Relaxed structures from a DFT study of Cu on Si's site at the C core of the basal 30° Shockley partial in SiC (P63mc)

They can include metastable forms and reference structures, such as a clean host or a free molecule. Learned potentials proposed many of the starting structures, and made any amorphous part.

The defect in the dipole's cell (C448CuSi447, net moment 1 μB), relaxed in r2SCAN:
896
Lattice="19.1785 -20.1684 -0.681 18.2296 20.1684 0.7312 0 0 12.3107" pbc="T T T"
Si 20.816 -2.199 0.13
C 15.388 -0.329 0.077
C 17.272 -17.957 0.196
Si 20.839 -17.333 0.204
C 20.895 -5.353 0.24
Si 19.104 -4.728 0.225
C 19.049 -2.833 0.153
C 24.431 -2.8 0.184
Si 15.486 -2.218 0.182
Si 26.208 -2.137 0.197
C 15.554 -15.435 0.287
C 20.89 -15.442 0.256
Si 19.116 -14.809 0.264
C 19.142 -12.913 0.293
C 24.503 -12.926 0.322
Si 15.586 -12.288 0.324
Si 20.927 -12.29 0.295
C 15.592 -10.403 0.323
C 20.932 -10.398 0.304
Si 17.369 -9.772 0.301
Si 22.714 -9.762 0.327
C 12.033 -7.893 0.348
C 17.361 -7.878 0.282
C 22.705 -7.861 0.319
Si 15.581 -7.26 0.293
Si 20.918 -7.244 0.284
C 15.559 -5.374 0.263
Si 13.778 -4.753 0.299
Si 24.472 -4.696 0.279
C 13.734 -2.859 0.258
Si 10.217 -2.306 0.286
C 13.806 -12.904 0.363
C 10.257 -10.392 0.423
C 26.288 -10.402 0.39
Si 12.037 -9.775 0.371
Si 10.252 -7.287 0.408
Si 26.285 -7.211 0.395
C 10.247 -5.414 0.407
C 26.28 -5.299 0.36
Si 28.071 -9.767 0.457
C 28.067 -7.855 0.481
Si 8.475 -4.791 0.49
Si 29.895 -4.698 0.546
C 8.473 -2.911 0.523
C 31.673 -5.35 0.6
C 29.94 -2.801 0.606
Cu 8.727 0.214 0.622
C 3.221 -2.846 0.668
Si 5.001 -2.224 0.651
Si 31.754 -2.191 0.693
C 5.081 -0.33 0.763
C 31.881 -0.297 0.84
Si 3.331 0.312 0.785
Si 35.423 0.321 0.842
Si 30.143 0.344 0.912
C 3.431 2.202 0.887
C 30.203 2.242 1.026
Si 7.068 2.777 0.984
Si 33.741 2.845 0.964
C 7.093 4.687 1.017
Si 5.306 5.338 0.978
Si 7.112 7.861 1.05
C 8.879 2.204 1.098
Si 28.481 2.971 1.142
Si 10.696 5.297 1.139
Si 32.019 5.374 1.069
C 10.69 7.214 1.134
C 28.491 4.826 1.162
Si 26.711 5.419 1.239
C 26.709 7.296 1.229
Si 12.472 7.854 1.213
Si 28.488 7.903 1.17
C 12.465 9.755 1.221
Si 24.926 10.397 1.224
C 24.928 12.278 1.217
C 24.998 2.252 1.315
C 12.497 4.686 1.266
C 23.182 4.752 1.321
Si 16.077 5.35 1.33
Si 21.404 5.372 1.342
C 16.052 7.247 1.287
C 21.384 7.264 1.309
Si 17.828 7.876 1.306
Si 23.154 7.895 1.283
C 17.818 9.765 1.294
C 23.149 9.775 1.264
Si 14.249 10.391 1.265
Si 19.597 10.398 1.292
C 14.254 12.292 1.285
C 19.604 12.292 1.299
Si 12.473 12.924 1.251
Si 17.828 12.915 1.309
Si 23.158 12.905 1.267
C 17.853 14.805 1.341
C 23.173 14.787 1.299
Si 16.082 15.439 1.341
Si 21.41 15.43 1.337
Si 25.072 0.352 1.436
C 14.337 2.192 1.422
C 19.705 2.216 1.426
Si 12.522 2.791 1.362
Si 17.917 2.837 1.425
Si 23.223 2.864 1.371
C 17.865 4.726 1.359
C 16.133 17.334 1.403
Si 17.924 17.964 1.421
C 23.341 -0.297 1.525
Si 19.804 0.32 1.531
C 18.004 19.859 1.501
C 18.055 -0.321 1.569
Si 14.435 0.301 1.583
C 19.933 -17.958 1.728
Si 18.168 -17.328 1.744
C 16.389 -2.845 1.721
C 21.728 -2.822 1.692
Si 18.147 -2.21 1.679
Si 23.5 -2.182 1.688
C 12.626 -0.345 1.662
C 18.217 -15.439 1.797
Si 16.448 -14.805 1.825
Si 21.792 -14.811 1.805
C 21.818 -12.913 1.833
Si 18.252 -12.289 1.836
C 18.26 -10.401 1.839
Si 20.039 -9.767 1.84
C 14.692 -7.879 1.841
C 20.03 -7.871 1.824
Si 18.247 -7.252 1.814
C 18.223 -5.364 1.775
C 23.581 -5.334 1.819
Si 16.439 -4.738 1.784
Si 21.781 -4.718 1.773
C 27.207 -2.721 1.817
Si 12.812 -2.228 1.783
C 16.472 -12.913 1.854
Si 12.925 -12.275 1.912
Si 23.607 -12.292 1.857
C 12.928 -10.398 1.902
C 23.61 -10.395 1.873
Si 14.702 -9.77 1.864
Si 25.394 -9.759 1.919
C 25.387 -7.847 1.924
Si 12.91 -7.263 1.875
Si 23.597 -7.23 1.863
C 12.888 -5.374 1.854
Si 11.106 -4.749 1.924
Si 27.191 -4.654 1.906
C 11.048 -2.812 1.913
Si 9.364 -9.775 1.97
C 9.361 -7.899 1.953
Si 7.588 -7.278 2.016
Si 28.966 -7.223 2.038
C 7.595 -5.403 2.037
C 28.976 -5.317 2.054
Si 5.838 -4.747 2.101
Si 7.656 -2.217 2.1
Si 29.052 -2.159 2.146
Si 32.582 -4.722 2.163
C 5.874 -2.851 2.163
C 32.633 -2.824 2.231
Si 2.348 -2.208 2.219
Si 34.433 -2.201 2.27
C 2.42 -0.313 2.301
C 7.745 -0.323 2.275
Si 0.668 0.319 2.322
Si 5.998 0.304 2.314
Si 27.635 0.549 2.348
C 34.522 -0.305 2.37
Si 32.764 0.329 2.405
Si 4.339 2.829 2.447
C 29.275 -0.293 2.457
C 6.112 2.189 2.475
C 32.846 2.219 2.498
C 4.391 4.72 2.5
Si 31.094 2.861 2.567
C 31.126 4.75 2.614
Si 8.004 5.317 2.579
C 8.008 7.228 2.596
C 27.62 2.368 2.705
Si 9.791 2.762 2.671
C 9.799 4.675 2.66
Si 29.371 5.418 2.693
C 29.377 7.295 2.701
Si 9.794 7.853 2.664
C 9.788 9.758 2.686
Si 25.852 2.917 2.824
C 25.828 4.79 2.797
Si 13.395 5.332 2.807
Si 24.055 5.396 2.844
C 13.375 7.234 2.767
C 24.043 7.281 2.819
Si 15.155 7.867 2.814
Si 20.494 7.884 2.846
Si 25.818 7.902 2.775
C 15.145 9.76 2.81
C 20.486 9.77 2.829
C 25.815 9.776 2.755
Si 11.57 10.395 2.751
Si 16.926 10.395 2.83
Si 22.262 10.401 2.808
C 11.57 12.302 2.776
C 16.932 12.292 2.843
C 22.267 12.289 2.809
Si 15.153 12.916 2.833
Si 20.495 12.914 2.838
C 11.612 2.15 2.909
C 22.356 2.229 2.929
Si 15.239 2.825 2.95
C 15.191 4.715 2.87
C 20.527 4.736 2.893
Si 18.745 5.361 2.89
C 18.721 7.255 2.851
C 15.179 14.808 2.865
C 20.516 14.801 2.87
Si 18.749 15.436 2.889
C 18.796 17.33 2.949
C 26.054 -0.247 2.99
Si 22.444 0.335 3.044
C 17.036 2.206 2.973
Si 20.576 2.847 2.951
C 15.392 -0.333 3.116
C 20.697 -0.311 3.089
Si 17.143 0.311 3.08
C 19.048 -2.833 3.232
Si 15.484 -2.221 3.244
Si 20.813 -2.199 3.209
C 17.271 -17.956 3.274
Si 20.834 -17.33 3.281
C 20.887 -15.439 3.334
Si 19.113 -14.808 3.341
C 15.559 -5.374 3.337
C 20.894 -5.353 3.319
Si 19.103 -4.728 3.303
C 13.733 -2.862 3.31
C 24.447 -2.787 3.261
Si 26.236 -2.118 3.281
Si 11.775 0.266 3.281
C 15.554 -15.434 3.364
C 13.807 -12.904 3.44
C 19.141 -12.912 3.37
C 24.5 -12.92 3.4
Si 15.586 -12.288 3.4
Si 20.925 -12.288 3.373
C 15.592 -10.403 3.397
C 20.932 -10.397 3.382
Si 12.036 -9.774 3.447
Si 17.369 -9.771 3.378
Si 22.714 -9.762 3.405
C 12.031 -7.891 3.425
C 17.361 -7.878 3.358
C 22.705 -7.862 3.397
Si 15.581 -7.26 3.37
Si 20.917 -7.244 3.362
C 26.282 -5.299 3.436
Si 13.778 -4.755 3.37
Si 24.478 -4.689 3.356
C 10.257 -10.39 3.5
C 26.288 -10.4 3.469
Si 28.071 -9.766 3.535
Si 10.251 -7.283 3.474
Si 26.285 -7.21 3.472
C 10.244 -5.409 3.475
C 28.067 -7.853 3.558
Si 8.472 -4.781 3.57
Si 29.894 -4.699 3.629
C 8.467 -2.902 3.627
Si 10.219 -2.302 3.574
C 31.673 -5.349 3.678
C 3.218 -2.844 3.741
C 29.936 -2.803 3.696
Si 4.995 -2.215 3.722
Si 31.749 -2.187 3.777
C 5.056 -0.321 3.819
C 31.862 -0.293 3.936
Si 3.315 0.316 3.851
Si 8.578 0.287 3.851
Si 35.424 0.322 3.92
Si 30.103 0.352 4.007
C 3.422 2.207 3.963
Si 7.035 2.812 4.048
Si 33.741 2.846 4.041
C 10.205 -0.495 4.15
C 8.815 2.157 4.124
C 30.206 2.24 4.111
C 7.082 4.703 4.093
Si 5.299 5.348 4.055
Si 32.019 5.374 4.147
Si 7.111 7.864 4.128
Si 28.475 2.927 4.229
C 28.487 4.802 4.244
Si 10.705 5.314 4.22
C 10.694 7.224 4.215
Si 28.488 7.906 4.247
C 12.506 4.695 4.34
Si 26.713 5.414 4.317
C 26.71 7.294 4.307
Si 12.476 7.858 4.291
C 12.467 9.758 4.299
C 23.15 9.775 4.341
Si 14.25 10.392 4.343
Si 24.926 10.399 4.3
C 24.928 12.28 4.293
Si 12.473 12.924 4.329
Si 23.158 12.909 4.341
C 24.998 2.261 4.389
Si 12.542 2.803 4.432
Si 23.224 2.865 4.445
C 17.864 4.725 4.437
C 23.182 4.753 4.398
Si 16.076 5.349 4.408
Si 21.404 5.373 4.419
C 16.052 7.246 4.365
C 21.384 7.264 4.386
Si 17.828 7.876 4.384
Si 23.154 7.896 4.36
C 17.818 9.765 4.371
Si 19.597 10.398 4.37
C 14.254 12.293 4.362
C 19.603 12.292 4.377
Si 17.828 12.915 4.387
C 17.853 14.805 4.419
C 23.173 14.794 4.369
Si 16.082 15.439 4.419
Si 21.409 15.432 4.412
Si 25.112 0.369 4.497
C 14.36 2.194 4.495
C 19.703 2.215 4.505
Si 17.915 2.835 4.503
C 16.134 17.334 4.481
Si 17.923 17.964 4.499
C 18.037 -0.32 4.646
C 23.361 -0.289 4.585
Si 19.794 0.32 4.609
C 18.004 19.86 4.581
C 12.842 -0.363 4.729
Si 14.532 0.3 4.651
C 19.933 -17.959 4.807
Si 18.168 -17.329 4.823
Si 21.783 -4.716 4.85
C 16.379 -2.842 4.797
C 21.732 -2.82 4.767
Si 18.14 -2.209 4.756
Si 23.504 -2.174 4.76
C 18.216 -15.439 4.876
Si 16.447 -14.805 4.904
Si 21.79 -14.809 4.883
C 16.471 -12.912 4.932
C 21.817 -12.912 4.911
Si 18.252 -12.289 4.914
Si 23.606 -12.292 4.936
C 18.259 -10.401 4.917
Si 14.707 -9.777 4.941
Si 20.038 -9.767 4.918
C 14.705 -7.893 4.919
C 20.029 -7.871 4.902
Si 18.245 -7.252 4.891
Si 23.597 -7.23 4.939
C 12.925 -5.418 4.931
C 18.22 -5.363 4.853
C 23.582 -5.334 4.894
Si 16.434 -4.737 4.861
C 27.198 -2.731 4.898
Si 12.869 -2.258 4.861
Si 12.925 -12.275 4.988
C 12.929 -10.397 4.979
C 23.61 -10.395 4.952
Si 9.366 -9.772 5.046
Si 25.394 -9.758 4.998
C 9.364 -7.891 5.029
C 25.388 -7.846 5.001
Si 12.929 -7.286 4.952
Si 11.151 -4.835 5
Si 27.188 -4.657 4.984
C 11.163 -3.005 4.991
Si 7.588 -7.277 5.092
Si 28.965 -7.224 5.116
C 7.589 -5.403 5.112
C 28.973 -5.321 5.133
Si 5.828 -4.753 5.178
Si 32.584 -4.723 5.24
C 5.842 -2.866 5.241
Si 7.599 -2.242 5.188
Si 29.023 -2.148 5.225
C 32.638 -2.827 5.307
Si 2.353 -2.208 5.298
Si 34.435 -2.201 5.347
C 7.61 -0.351 5.308
C 2.43 -0.312 5.385
C 34.53 -0.306 5.446
Si 0.672 0.319 5.403
Si 5.923 0.307 5.383
C 29.163 -0.263 5.517
Si 32.776 0.331 5.475
C 6.099 2.192 5.546
Si 4.332 2.834 5.524
C 32.85 2.221 5.576
Si 31.098 2.863 5.642
C 4.388 4.723 5.577
Si 9.801 2.748 5.709
C 9.8 4.661 5.722
C 31.128 4.751 5.691
Si 8.005 5.315 5.652
C 8.01 7.226 5.673
Si 9.794 7.855 5.743
C 27.591 2.372 5.778
Si 29.373 5.42 5.762
C 13.376 7.233 5.847
C 29.378 7.296 5.775
C 9.788 9.759 5.765
C 25.817 9.777 5.831
Si 11.57 10.395 5.829
C 10.243 -0.513 5.89
Si 25.837 2.928 5.899
C 25.822 4.797 5.876
Si 13.396 5.33 5.888
Si 24.051 5.399 5.921
C 18.721 7.255 5.929
C 24.042 7.283 5.897
Si 15.155 7.867 5.893
Si 20.494 7.884 5.923
Si 25.818 7.903 5.851
C 15.144 9.76 5.888
C 20.486 9.77 5.907
Si 16.926 10.395 5.908
Si 22.262 10.402 5.884
C 11.57 12.302 5.854
C 16.932 12.291 5.921
C 22.268 12.291 5.885
Si 15.154 12.916 5.911
Si 20.496 12.915 5.916
C 15.18 14.808 5.943
C 20.518 14.802 5.947
C 25.947 -0.285 6.046
C 11.641 2.158 5.959
C 22.359 2.229 6.006
Si 15.239 2.825 6.03
Si 20.578 2.846 6.028
C 15.191 4.715 5.951
C 20.528 4.735 5.97
Si 18.746 5.361 5.967
Si 18.75 15.437 5.967
C 18.797 17.331 6.027
Si 22.455 0.335 6.112
Si 27.59 0.553 6.142
C 17.037 2.207 6.056
C 15.396 -0.33 6.228
C 20.704 -0.311 6.162
Si 11.869 0.267 6.184
Si 17.145 0.312 6.178
C 19.049 -2.833 6.307
C 24.431 -2.8 6.339
Si 15.49 -2.219 6.335
Si 20.815 -2.199 6.284
C 17.272 -17.957 6.353
Si 20.837 -17.332 6.36
C 15.554 -15.435 6.443
C 20.889 -15.442 6.412
Si 19.115 -14.809 6.42
C 19.142 -12.913 6.448
C 17.362 -7.879 6.437
Si 15.582 -7.261 6.448
Si 20.918 -7.244 6.439
C 15.562 -5.376 6.418
C 20.895 -5.353 6.395
Si 19.103 -4.728 6.38
Si 24.472 -4.696 6.434
C 13.742 -2.864 6.409
Si 26.208 -2.137 6.352
C 13.806 -12.904 6.518
C 24.503 -12.926 6.477
Si 15.586 -12.289 6.479
Si 20.926 -12.289 6.451
C 15.593 -10.404 6.478
C 20.932 -10.398 6.461
C 26.288 -10.402 6.547
Si 12.037 -9.776 6.526
Si 17.369 -9.772 6.457
Si 22.714 -9.762 6.483
C 12.033 -7.894 6.503
C 22.705 -7.861 6.475
C 26.28 -5.299 6.516
Si 13.782 -4.758 6.452
Si 10.249 -2.321 6.467
C 10.257 -10.392 6.576
Si 28.071 -9.767 6.614
C 28.066 -7.854 6.637
Si 10.253 -7.289 6.561
Si 26.284 -7.211 6.551
C 10.249 -5.418 6.559
Si 8.479 -4.788 6.637
Si 29.895 -4.698 6.702
C 8.487 -2.91 6.673
Si 8.667 0.249 6.745
C 31.673 -5.35 6.755
C 3.22 -2.845 6.823
C 29.94 -2.801 6.761
Si 4.997 -2.221 6.806
Si 31.754 -2.191 6.848
C 5.07 -0.328 6.918
Si 3.325 0.313 6.944
C 31.881 -0.297 6.995
Si 35.423 0.321 7
C 3.427 2.203 7.043
Si 30.143 0.344 7.067
Si 7.054 2.788 7.111
Si 33.741 2.845 7.12
Si 5.305 5.338 7.131
C 8.852 2.115 7.164
C 30.203 2.242 7.182
C 7.092 4.686 7.166
Si 32.019 5.374 7.225
Si 7.113 7.861 7.206
Si 28.481 2.971 7.297
C 28.491 4.826 7.317
Si 10.7 5.299 7.293
C 10.691 7.214 7.291
Si 28.488 7.903 7.324
C 12.5 4.687 7.42
Si 26.711 5.419 7.394
C 16.053 7.247 7.443
C 26.709 7.296 7.384
Si 12.473 7.855 7.369
Si 23.154 7.895 7.438
C 12.465 9.756 7.377
C 17.818 9.765 7.449
C 23.149 9.775 7.418
Si 14.249 10.391 7.42
Si 19.597 10.399 7.447
Si 24.926 10.397 7.377
C 14.254 12.292 7.44
C 24.928 12.278 7.369
Si 12.473 12.924 7.407
Si 23.158 12.907 7.42
C 24.998 2.252 7.47
Si 12.529 2.79 7.509
Si 23.223 2.864 7.526
C 17.866 4.726 7.514
C 23.182 4.752 7.476
Si 16.078 5.351 7.486
Si 21.404 5.372 7.497
C 21.384 7.264 7.464
Si 17.828 7.876 7.461
C 19.604 12.292 7.454
Si 17.828 12.915 7.465
C 17.853 14.805 7.497
C 23.174 14.79 7.451
Si 16.082 15.439 7.497
Si 21.41 15.43 7.491
Si 25.072 0.352 7.591
C 14.344 2.191 7.576
C 19.706 2.216 7.582
Si 17.918 2.837 7.581
C 16.133 17.334 7.56
Si 17.923 17.964 7.578
C 18.057 -0.321 7.724
C 23.341 -0.297 7.68
Si 14.458 0.299 7.74
Si 19.805 0.32 7.687
C 18.005 19.859 7.662
C 21.728 -2.822 7.847
Si 18.148 -2.21 7.834
Si 23.499 -2.182 7.843
C 12.677 -0.356 7.819
C 19.937 -17.96 7.886
Si 18.171 -17.33 7.901
C 18.224 -5.364 7.931
Si 16.44 -4.739 7.939
Si 21.781 -4.718 7.929
C 16.391 -2.846 7.876
Si 12.832 -2.239 7.939
C 18.218 -15.44 7.953
Si 16.448 -14.806 7.981
Si 21.796 -14.816 7.96
C 16.472 -12.913 8.01
C 21.821 -12.917 7.988
Si 18.253 -12.29 7.992
Si 23.608 -12.295 8.013
C 18.26 -10.402 7.995
C 23.61 -10.397 8.029
Si 14.703 -9.773 8.019
Si 20.039 -9.768 7.996
C 14.696 -7.883 7.996
C 20.03 -7.872 7.98
Si 12.915 -7.27 8.03
Si 18.247 -7.253 7.969
Si 23.597 -7.23 8.019
C 12.898 -5.385 8.009
C 23.581 -5.334 7.975
C 27.207 -2.721 7.972
Si 12.925 -12.277 8.067
C 12.928 -10.399 8.057
Si 9.365 -9.778 8.124
Si 25.394 -9.76 8.075
C 9.363 -7.903 8.107
C 25.387 -7.848 8.079
Si 11.118 -4.771 8.077
Si 27.191 -4.654 8.061
C 11.077 -2.852 8.067
Si 7.589 -7.283 8.167
Si 28.965 -7.223 8.194
C 7.597 -5.411 8.185
C 28.975 -5.317 8.209
Si 5.839 -4.756 8.254
Si 32.582 -4.722 8.318
C 5.877 -2.862 8.315
Si 7.665 -2.266 8.254
Si 29.052 -2.159 8.301
C 7.824 -0.374 8.331
C 32.633 -2.825 8.386
Si 2.352 -2.209 8.376
Si 34.432 -2.201 8.426
Si 6.035 0.283 8.44
C 2.432 -0.315 8.466
C 34.522 -0.306 8.526
Si 0.675 0.318 8.483
Si 27.635 0.549 8.503
C 29.274 -0.293 8.612
Si 32.763 0.329 8.561
C 6.133 2.171 8.619
Si 4.351 2.817 8.599
C 32.847 2.219 8.654
Si 31.094 2.861 8.723
C 4.398 4.711 8.654
Si 8.003 5.306 8.73
Si 9.786 2.723 8.791
C 9.794 4.642 8.797
C 31.126 4.75 8.77
Si 29.371 5.417 8.849
C 8.009 7.22 8.751
Si 9.793 7.848 8.82
C 9.787 9.755 8.842
C 27.62 2.368 8.86
C 13.376 7.232 8.923
C 29.377 7.295 8.856
Si 25.818 7.902 8.929
C 25.815 9.775 8.909
Si 11.569 10.393 8.906
C 11.569 12.301 8.931
C 11.616 2.136 9.047
Si 25.852 2.917 8.979
C 15.191 4.714 9.026
C 20.527 4.735 9.048
C 25.828 4.79 8.952
Si 13.395 5.331 8.961
Si 18.746 5.361 9.046
Si 24.054 5.396 8.999
C 18.721 7.255 9.007
C 24.043 7.281 8.974
Si 15.155 7.867 8.97
Si 20.494 7.884 9.001
C 15.144 9.76 8.965
C 20.486 9.769 8.984
Si 16.926 10.394 8.986
Si 22.262 10.4 8.962
C 16.932 12.291 8.999
C 22.267 12.288 8.962
Si 15.153 12.916 8.989
Si 20.496 12.914 8.993
C 15.179 14.808 9.02
C 20.517 14.801 9.025
Si 18.75 15.436 9.045
C 26.053 -0.247 9.145
C 17.038 2.206 9.129
C 22.356 2.229 9.085
Si 15.24 2.825 9.104
Si 20.576 2.847 9.107
C 18.797 17.33 9.105
C 20.697 -0.311 9.245
Si 17.148 0.311 9.239
Si 22.444 0.335 9.2
C 15.401 -0.334 9.278
C 17.272 -17.957 9.43
Si 20.845 -17.336 9.437
C 19.048 -2.833 9.389
C 24.447 -2.787 9.416
Si 15.49 -2.222 9.402
Si 20.813 -2.199 9.365
Si 26.235 -2.118 9.436
Si 11.811 0.251 9.399
C 15.555 -15.435 9.52
C 20.893 -15.445 9.489
Si 19.117 -14.811 9.497
C 19.143 -12.915 9.526
Si 20.928 -12.291 9.529
C 20.933 -10.399 9.538
Si 17.369 -9.772 9.534
C 17.362 -7.88 9.513
Si 15.583 -7.262 9.526
Si 20.917 -7.244 9.517
C 15.562 -5.376 9.493
C 20.894 -5.353 9.475
Si 13.782 -4.759 9.527
Si 19.103 -4.729 9.459
Si 24.478 -4.69 9.511
C 13.742 -2.867 9.47
C 13.807 -12.904 9.595
C 24.502 -12.927 9.555
Si 15.586 -12.289 9.556
C 15.593 -10.405 9.553
C 26.288 -10.404 9.624
Si 12.038 -9.778 9.602
Si 22.714 -9.764 9.561
C 12.036 -7.897 9.581
C 22.705 -7.863 9.553
Si 10.255 -7.295 9.631
Si 26.285 -7.211 9.628
C 10.253 -5.426 9.63
C 26.282 -5.299 9.592
C 10.257 -10.392 9.655
Si 28.071 -9.768 9.69
C 28.067 -7.855 9.714
Si 8.48 -4.811 9.72
Si 10.236 -2.345 9.692
C 31.673 -5.35 9.833
Si 29.894 -4.7 9.784
C 8.485 -2.948 9.768
C 3.224 -2.845 9.895
C 29.936 -2.803 9.851
Si 5.008 -2.229 9.876
Si 31.749 -2.187 9.933
C 5.119 -0.335 9.973
Si 8.619 0.239 9.96
Si 3.349 0.31 10.011
C 31.861 -0.293 10.091
Si 35.425 0.321 10.076
C 3.442 2.198 10.12
C 10.25 -0.535 10.197
Si 30.103 0.352 10.162
Si 7.051 2.79 10.199
Si 33.742 2.846 10.197
C 7.089 4.686 10.247
Si 5.306 5.337 10.21
C 8.825 2.115 10.26
C 30.206 2.24 10.266
Si 32.02 5.374 10.302
Si 7.113 7.858 10.284
Si 28.475 2.927 10.384
C 28.487 4.802 10.399
Si 10.698 5.289 10.369
C 10.69 7.207 10.368
Si 12.472 7.851 10.446
Si 28.488 7.905 10.403
C 24.929 12.278 10.448
C 24.998 2.261 10.544
C 12.503 4.688 10.492
Si 26.713 5.414 10.473
C 16.052 7.245 10.52
C 21.384 7.264 10.542
C 26.71 7.293 10.462
Si 17.828 7.876 10.539
Si 23.154 7.895 10.515
C 12.464 9.753 10.454
C 17.818 9.765 10.527
C 23.15 9.775 10.496
Si 14.248 10.39 10.498
Si 19.597 10.398 10.525
Si 24.927 10.397 10.455
C 14.253 12.291 10.518
C 19.604 12.292 10.532
Si 12.472 12.923 10.485
Si 17.828 12.915 10.543
Si 23.158 12.904 10.495
C 23.174 14.786 10.523
C 14.357 2.193 10.649
Si 12.538 2.797 10.579
Si 23.224 2.865 10.601
C 17.864 4.725 10.593
C 23.182 4.753 10.553
Si 16.076 5.349 10.564
Si 21.404 5.372 10.574
C 17.854 14.805 10.575
Si 16.082 15.438 10.575
Si 21.411 15.429 10.567
C 16.134 17.333 10.636
C 23.362 -0.289 10.741
Si 25.112 0.369 10.652
C 19.703 2.215 10.661
Si 17.915 2.835 10.66
Si 17.924 17.963 10.655
C 18.006 19.859 10.737
C 18.038 -0.32 10.806
Si 14.533 0.301 10.81
Si 19.795 0.32 10.767
C 21.732 -2.82 10.922
Si 18.141 -2.209 10.913
Si 23.504 -2.174 10.915
C 12.838 -0.363 10.881
C 19.938 -17.961 10.961
Si 18.171 -17.331 10.977
C 18.218 -15.441 11.03
Si 21.796 -14.816 11.039
Si 18.245 -7.252 11.047
C 18.22 -5.363 11.009
C 23.582 -5.334 11.049
Si 16.434 -4.737 11.018
Si 21.783 -4.716 11.005
C 16.38 -2.842 10.956
Si 12.869 -2.26 11.015
Si 16.448 -14.806 11.059
C 16.472 -12.912 11.088
C 21.82 -12.917 11.067
Si 12.925 -12.276 11.144
Si 18.253 -12.29 11.069
Si 23.608 -12.295 11.091
C 12.929 -10.398 11.136
C 18.259 -10.402 11.073
C 23.611 -10.397 11.107
Si 14.708 -9.778 11.097
Si 20.038 -9.768 11.073
C 14.705 -7.894 11.074
C 20.029 -7.872 11.058
Si 12.93 -7.288 11.108
Si 23.597 -7.23 11.094
C 12.927 -5.419 11.088
Si 27.188 -4.657 11.139
C 11.164 -3.01 11.142
C 27.198 -2.731 11.053
Si 9.366 -9.774 11.203
Si 25.394 -9.76 11.152
C 9.366 -7.894 11.187
C 25.388 -7.847 11.156
Si 7.588 -7.284 11.249
Si 11.152 -4.842 11.158
Si 28.965 -7.225 11.271
C 7.591 -5.412 11.27
C 28.973 -5.321 11.288
Si 5.825 -4.769 11.334
Si 7.609 -2.307 11.316
Si 32.583 -4.723 11.395
C 5.84 -2.889 11.395
Si 29.023 -2.148 11.38
C 7.652 -0.457 11.368
C 32.638 -2.828 11.461
Si 2.358 -2.21 11.452
Si 34.435 -2.201 11.502
C 2.443 -0.315 11.535
C 34.529 -0.306 11.6
Si 0.679 0.317 11.555
Si 5.986 0.293 11.574
Si 32.775 0.331 11.629
C 29.162 -0.262 11.673
C 6.133 2.175 11.712
C 32.85 2.221 11.731
Si 4.353 2.822 11.685
C 4.397 4.713 11.733
C 10.233 -0.527 11.817
Si 31.098 2.863 11.797
C 31.128 4.751 11.847
Si 8.005 5.303 11.81
C 8.009 7.219 11.829
C 27.591 2.372 11.934
Si 9.797 2.699 11.878
C 9.795 4.639 11.88
Si 29.373 5.42 11.918
C 29.378 7.296 11.93
Si 9.793 7.848 11.896
C 9.787 9.755 11.919
C 25.822 4.797 12.031
Si 13.392 5.326 12.042
C 13.374 7.229 12.001
Si 15.154 7.866 12.048
Si 25.818 7.902 12.007
C 15.144 9.759 12.043
C 25.816 9.777 11.987
Si 11.569 10.393 11.984
Si 22.263 10.401 12.04
C 11.569 12.301 12.009
C 22.269 12.29 12.041
C 11.64 2.161 12.113
Si 25.837 2.928 12.054
C 15.189 4.714 12.106
C 20.528 4.735 12.125
Si 18.746 5.361 12.123
Si 24.051 5.399 12.077
C 18.721 7.255 12.084
C 24.042 7.283 12.052
Si 20.494 7.884 12.079
C 20.486 9.77 12.062
Si 16.925 10.394 12.063
C 16.932 12.291 12.076
Si 15.153 12.915 12.066
Si 20.496 12.914 12.071
C 15.18 14.807 12.098
C 20.519 14.801 12.103
Si 18.751 15.436 12.123
C 25.947 -0.285 12.201
C 17.033 2.207 12.211
C 22.359 2.229 12.161
Si 15.234 2.825 12.186
Si 20.578 2.847 12.184
C 18.801 17.331 12.182
C 20.705 -0.311 12.318
Si 11.838 0.287 12.32
Si 17.141 0.312 12.336
Si 22.456 0.335 12.267
Si 27.59 0.553 12.297
